Relaxed point defects in VFe3B4 (Pmmn)

Each is one defect in a periodic cell, named by the atoms that it adds and removes. Nearby atoms may have rearranged, and its site needn't be the most stable one. Unless it was free, the lattice is the bulk crystal's, which may come from another functional.

Cu in place of one V atom (B64CuFe48V15, net moment 95.1 μB), relaxed in r2SCAN:
128
Lattice="5.9146 -5.8604 0 11.8291 0 0 23.6583 0 15.3475" pbc="T T T"
Cu 6.654 -5.128 0.794
V 9.601 -5.128 0.827
V 12.568 -5.128 0.831
V 15.536 -5.128 0.827
V 3.697 -2.198 0.835
V 6.654 -2.195 0.82
V 9.611 -2.198 0.835
V 12.568 -2.2 0.82
B 8.135 -3.664 1.509
B 11.089 -3.663 1.497
B 14.048 -3.663 1.497
B 17.002 -3.664 1.509
B 5.174 -0.732 1.497
B 8.133 -0.732 1.497
B 11.088 -0.731 1.509
B 14.049 -0.731 1.509
B 11.088 -5.128 2.509
B 14.049 -5.128 2.509
B 17.01 -5.128 2.519
B 19.956 -5.128 2.519
B 8.128 -2.201 2.503
B 11.095 -2.194 2.503
B 14.042 -2.194 2.503
B 17.009 -2.201 2.503
Fe 9.609 -3.66 3.111
Fe 12.568 -3.652 3.104
Fe 15.528 -3.66 3.111
Fe 18.483 -3.666 3.106
Fe 6.654 -0.743 3.104
Fe 9.613 -0.736 3.111
Fe 12.568 -0.729 3.106
Fe 15.524 -0.736 3.111
Fe 14.047 -5.128 4.678
Fe 16.999 -5.128 4.675
Fe 19.967 -5.128 4.675
Fe 22.919 -5.128 4.678
Fe 11.087 -2.2 4.681
Fe 14.05 -2.2 4.681
Fe 17.001 -2.195 4.681
Fe 19.965 -2.195 4.681
B 12.568 -3.663 5.279
B 15.526 -3.664 5.285
B 18.483 -3.667 5.274
B 21.44 -3.664 5.285
B 9.611 -0.731 5.285
B 12.568 -0.729 5.274
B 15.526 -0.731 5.285
B 18.483 -0.732 5.279
B 15.527 -5.128 6.288
B 18.483 -5.128 6.28
B 21.439 -5.128 6.288
B 24.398 -5.128 6.288
B 12.568 -2.196 6.282
B 15.526 -2.198 6.291
B 18.483 -2.199 6.282
B 21.44 -2.198 6.291
Fe 17.006 -3.662 6.883
Fe 19.96 -3.662 6.883
Fe 22.921 -3.662 6.882
Fe 25.874 -3.662 6.882
Fe 14.046 -0.733 6.883
Fe 17.006 -0.733 6.882
Fe 19.96 -0.733 6.882
Fe 22.92 -0.733 6.883
Fe 18.483 -5.128 8.462
Fe 21.441 -5.128 8.465
Fe 24.398 -5.128 8.464
Fe 27.354 -5.128 8.465
Fe 15.526 -2.198 8.467
Fe 18.483 -2.197 8.464
Fe 21.44 -2.198 8.467
Fe 24.398 -2.198 8.464
B 19.962 -3.662 9.061
B 22.92 -3.663 9.061
B 25.876 -3.663 9.061
B 28.833 -3.662 9.061
B 17.005 -0.732 9.061
B 19.961 -0.732 9.061
B 22.919 -0.733 9.061
B 25.877 -0.733 9.061
B 22.92 -5.128 10.066
B 25.875 -5.128 10.066
B 28.835 -5.128 10.063
B 31.789 -5.128 10.063
B 19.962 -2.198 10.066
B 22.919 -2.197 10.066
B 25.876 -2.197 10.066
B 28.834 -2.198 10.066
Fe 21.441 -3.663 10.671
Fe 24.398 -3.663 10.671
Fe 27.354 -3.663 10.671
Fe 30.312 -3.665 10.667
Fe 18.483 -0.732 10.671
Fe 21.439 -0.732 10.671
Fe 24.398 -0.73 10.667
Fe 27.356 -0.732 10.671
Fe 25.878 -5.128 12.241
Fe 28.834 -5.128 12.237
Fe 31.79 -5.128 12.237
Fe 34.746 -5.128 12.241
Fe 22.919 -2.199 12.242
Fe 25.876 -2.199 12.242
Fe 28.834 -2.197 12.242
Fe 31.79 -2.197 12.242
B 24.398 -3.663 12.841
B 27.361 -3.663 12.847
B 30.312 -3.661 12.837
B 33.263 -3.663 12.847
B 21.446 -0.732 12.847
B 24.398 -0.734 12.837
B 27.349 -0.732 12.847
B 30.312 -0.733 12.841
B 30.312 -5.128 13.813
B 27.354 -5.128 13.859
B 33.271 -5.128 13.859
B 36.227 -5.128 13.852
B 24.398 -2.198 13.85
B 27.355 -2.198 13.855
B 30.312 -2.197 13.85
B 33.269 -2.198 13.855
V 28.829 -3.655 14.511
V 31.795 -3.655 14.511
V 34.75 -3.664 14.518
V 37.704 -3.664 14.518
V 25.881 -0.74 14.511
V 28.835 -0.731 14.518
V 31.789 -0.731 14.518
V 34.744 -0.74 14.511

Cu in place of one Fe atom (B64CuFe47V16, net moment 92.7 μB), relaxed in r2SCAN:
128
Lattice="5.9146 -5.8604 0 11.8291 0 0 23.6583 0 15.3475" pbc="T T T"
V 6.654 -5.126 0.839
V 9.613 -5.126 0.826
V 12.568 -5.131 0.826
V 15.523 -5.126 0.826
V 3.694 -2.2 0.826
V 6.654 -2.2 0.839
V 9.613 -2.2 0.826
V 12.568 -2.194 0.826
B 8.145 -3.663 1.497
B 11.094 -3.663 1.488
B 14.043 -3.663 1.488
B 16.992 -3.663 1.497
B 5.173 -0.732 1.495
B 8.135 -0.732 1.495
B 11.088 -0.733 1.495
B 14.049 -0.733 1.495
B 11.092 -5.127 2.505
B 14.045 -5.127 2.505
B 16.982 -5.137 2.512
B 19.984 -5.137 2.512
B 8.155 -2.189 2.512
B 11.092 -2.199 2.505
B 14.045 -2.199 2.505
B 16.982 -2.189 2.512
Fe 9.635 -3.663 3.1
Fe 12.568 -3.663 3.104
Fe 15.502 -3.663 3.1
Cu 18.483 -3.663 3.136
Fe 6.654 -0.728 3.103
Fe 9.611 -0.733 3.1
Fe 12.568 -0.738 3.103
Fe 15.526 -0.733 3.1
Fe 14.047 -5.131 4.678
Fe 16.985 -5.142 4.686
Fe 19.981 -5.142 4.686
Fe 22.919 -5.131 4.678
Fe 11.09 -2.195 4.678
Fe 14.047 -2.195 4.678
Fe 16.985 -2.183 4.686
Fe 19.981 -2.183 4.686
B 12.568 -3.663 5.279
B 15.532 -3.663 5.267
B 18.483 -3.663 5.295
B 21.434 -3.663 5.267
B 9.611 -0.733 5.278
B 12.568 -0.727 5.274
B 15.526 -0.733 5.278
B 18.483 -0.738 5.274
B 15.528 -5.126 6.284
B 18.483 -5.127 6.271
B 21.438 -5.126 6.284
B 24.398 -5.128 6.283
B 12.568 -2.197 6.283
B 15.528 -2.199 6.284
B 18.483 -2.198 6.271
B 21.438 -2.199 6.284
Fe 17.003 -3.663 6.884
Fe 19.963 -3.663 6.884
Fe 22.917 -3.663 6.879
Fe 25.878 -3.663 6.879
Fe 14.047 -0.74 6.886
Fe 17.005 -0.725 6.886
Fe 19.961 -0.725 6.886
Fe 22.919 -0.74 6.886
Fe 18.483 -5.128 8.462
Fe 21.44 -5.129 8.463
Fe 24.398 -5.129 8.464
Fe 27.355 -5.129 8.463
Fe 15.526 -2.196 8.463
Fe 18.483 -2.198 8.462
Fe 21.44 -2.196 8.463
Fe 24.398 -2.196 8.464
B 19.962 -3.663 9.063
B 22.918 -3.663 9.061
B 25.877 -3.663 9.061
B 28.833 -3.663 9.063
B 17.004 -0.732 9.064
B 19.962 -0.732 9.064
B 22.919 -0.733 9.064
B 25.876 -0.733 9.064
B 22.919 -5.127 10.068
B 25.876 -5.127 10.068
B 28.833 -5.128 10.068
B 31.791 -5.128 10.068
B 19.962 -2.198 10.068
B 22.919 -2.198 10.068
B 25.876 -2.198 10.068
B 28.833 -2.198 10.068
Fe 21.44 -3.663 10.67
Fe 24.398 -3.663 10.668
Fe 27.355 -3.663 10.67
Fe 30.312 -3.663 10.668
Fe 18.483 -0.734 10.67
Fe 21.44 -0.733 10.67
Fe 24.398 -0.731 10.67
Fe 27.355 -0.733 10.67
Fe 25.877 -5.128 12.242
Fe 28.833 -5.128 12.243
Fe 31.791 -5.128 12.243
Fe 34.748 -5.128 12.242
Fe 22.918 -2.197 12.242
Fe 25.877 -2.197 12.242
Fe 28.833 -2.197 12.243
Fe 31.791 -2.197 12.243
B 24.398 -3.663 12.839
B 27.355 -3.663 12.84
B 30.312 -3.663 12.842
B 33.269 -3.663 12.84
B 21.44 -0.733 12.841
B 24.398 -0.731 12.841
B 27.355 -0.733 12.841
B 30.312 -0.734 12.841
B 27.354 -5.128 13.852
B 30.312 -5.126 13.857
B 33.27 -5.128 13.852
B 36.227 -5.129 13.851
B 24.398 -2.196 13.851
B 27.354 -2.197 13.852
B 30.312 -2.2 13.857
B 33.27 -2.197 13.852
V 28.831 -3.663 14.522
V 31.794 -3.663 14.522
V 34.749 -3.663 14.517
V 37.705 -3.663 14.517
V 25.876 -0.731 14.521
V 28.833 -0.734 14.521
V 31.791 -0.734 14.521
V 34.748 -0.731 14.521

Cu in place of one B atom (B63CuFe48V16, net moment 96.1 μB), relaxed in r2SCAN:
128
Lattice="5.9146 -5.8604 0 11.8291 0 0 23.6583 0 15.3475" pbc="T T T"
V 6.654 -5.128 0.813
V 9.613 -5.128 0.82
V 12.568 -5.128 0.823
V 15.524 -5.128 0.82
V 3.697 -2.198 0.822
V 6.654 -2.194 0.82
V 9.611 -2.198 0.822
V 12.568 -2.201 0.82
B 8.131 -3.661 1.48
B 11.091 -3.663 1.486
B 14.046 -3.663 1.486
B 17.006 -3.661 1.48
B 5.176 -0.732 1.486
B 8.131 -0.732 1.486
B 11.091 -0.735 1.48
B 14.046 -0.735 1.48
B 11.091 -5.128 2.498
B 14.045 -5.128 2.498
B 17.012 -5.128 2.479
B 19.954 -5.128 2.479
B 8.129 -2.198 2.495
B 11.093 -2.197 2.495
B 14.044 -2.197 2.495
B 17.008 -2.198 2.495
Fe 9.611 -3.664 3.088
Fe 12.568 -3.666 3.098
Fe 15.526 -3.664 3.088
Fe 18.483 -3.664 3.081
Fe 6.654 -0.73 3.098
Fe 9.612 -0.732 3.088
Fe 12.568 -0.731 3.081
Fe 15.525 -0.732 3.088
Fe 16.935 -5.128 4.602
Fe 20.031 -5.128 4.602
Fe 14.047 -5.128 4.671
Fe 22.919 -5.128 4.671
Fe 11.083 -2.215 4.656
Fe 14.054 -2.215 4.656
Fe 16.998 -2.18 4.656
Fe 19.968 -2.18 4.656
B 18.483 -3.584 5.177
B 12.568 -0.811 5.177
B 12.568 -3.667 5.281
B 15.523 -3.671 5.271
B 21.443 -3.671 5.271
B 9.608 -0.725 5.271
B 15.529 -0.725 5.271
B 18.483 -0.728 5.281
B 15.554 -5.128 6.296
B 21.412 -5.128 6.296
B 24.398 -5.128 6.285
B 12.568 -2.196 6.283
B 15.526 -2.198 6.257
B 18.483 -2.2 6.283
B 21.44 -2.198 6.257
Cu 18.483 -5.128 6.372
Fe 22.917 -3.673 6.881
Fe 25.878 -3.673 6.881
Fe 16.918 -3.541 6.923
Fe 20.048 -3.541 6.923
Fe 14.134 -0.854 6.923
Fe 22.832 -0.854 6.923
Fe 17.002 -0.722 6.881
Fe 19.964 -0.722 6.881
Fe 21.434 -5.128 8.471
Fe 24.398 -5.128 8.465
Fe 27.361 -5.128 8.471
Fe 15.526 -2.198 8.488
Fe 18.483 -2.202 8.471
Fe 21.44 -2.198 8.488
Fe 24.398 -2.194 8.471
Fe 18.483 -5.128 8.63
B 19.961 -3.662 9.089
B 22.922 -3.665 9.07
B 25.874 -3.665 9.07
B 28.834 -3.662 9.089
B 17.007 -0.73 9.07
B 19.959 -0.73 9.07
B 22.92 -0.733 9.089
B 25.875 -0.733 9.089
B 22.92 -5.128 10.074
B 25.875 -5.128 10.074
B 28.817 -5.128 10.102
B 31.808 -5.128 10.102
B 19.959 -2.194 10.083
B 22.922 -2.201 10.083
B 25.873 -2.201 10.083
B 28.836 -2.194 10.083
Fe 21.447 -3.66 10.681
Fe 24.398 -3.668 10.675
Fe 27.348 -3.66 10.681
Fe 30.312 -3.641 10.702
Fe 24.398 -0.754 10.702
Fe 18.483 -0.727 10.675
Fe 21.434 -0.735 10.681
Fe 27.361 -0.735 10.681
Fe 25.877 -5.128 12.248
Fe 34.748 -5.128 12.248
Fe 22.919 -2.198 12.25
Fe 25.876 -2.198 12.25
Fe 28.834 -2.198 12.25
Fe 31.79 -2.198 12.25
Fe 28.833 -5.128 12.253
Fe 31.791 -5.128 12.253
B 24.398 -3.663 12.841
B 27.354 -3.663 12.842
B 30.312 -3.662 12.849
B 33.27 -3.663 12.842
B 21.44 -0.732 12.842
B 24.398 -0.733 12.849
B 27.355 -0.732 12.842
B 30.312 -0.732 12.841
B 27.355 -5.128 13.853
B 30.312 -5.128 13.854
B 33.27 -5.128 13.853
B 36.227 -5.128 13.852
B 24.398 -2.199 13.854
B 27.355 -2.198 13.853
B 30.312 -2.196 13.854
B 33.269 -2.198 13.853
V 28.833 -3.662 14.516
V 31.791 -3.662 14.516
V 34.749 -3.663 14.516
V 37.705 -3.663 14.516
V 25.877 -0.733 14.516
V 28.834 -0.732 14.516
V 31.79 -0.732 14.516
V 34.748 -0.733 14.516
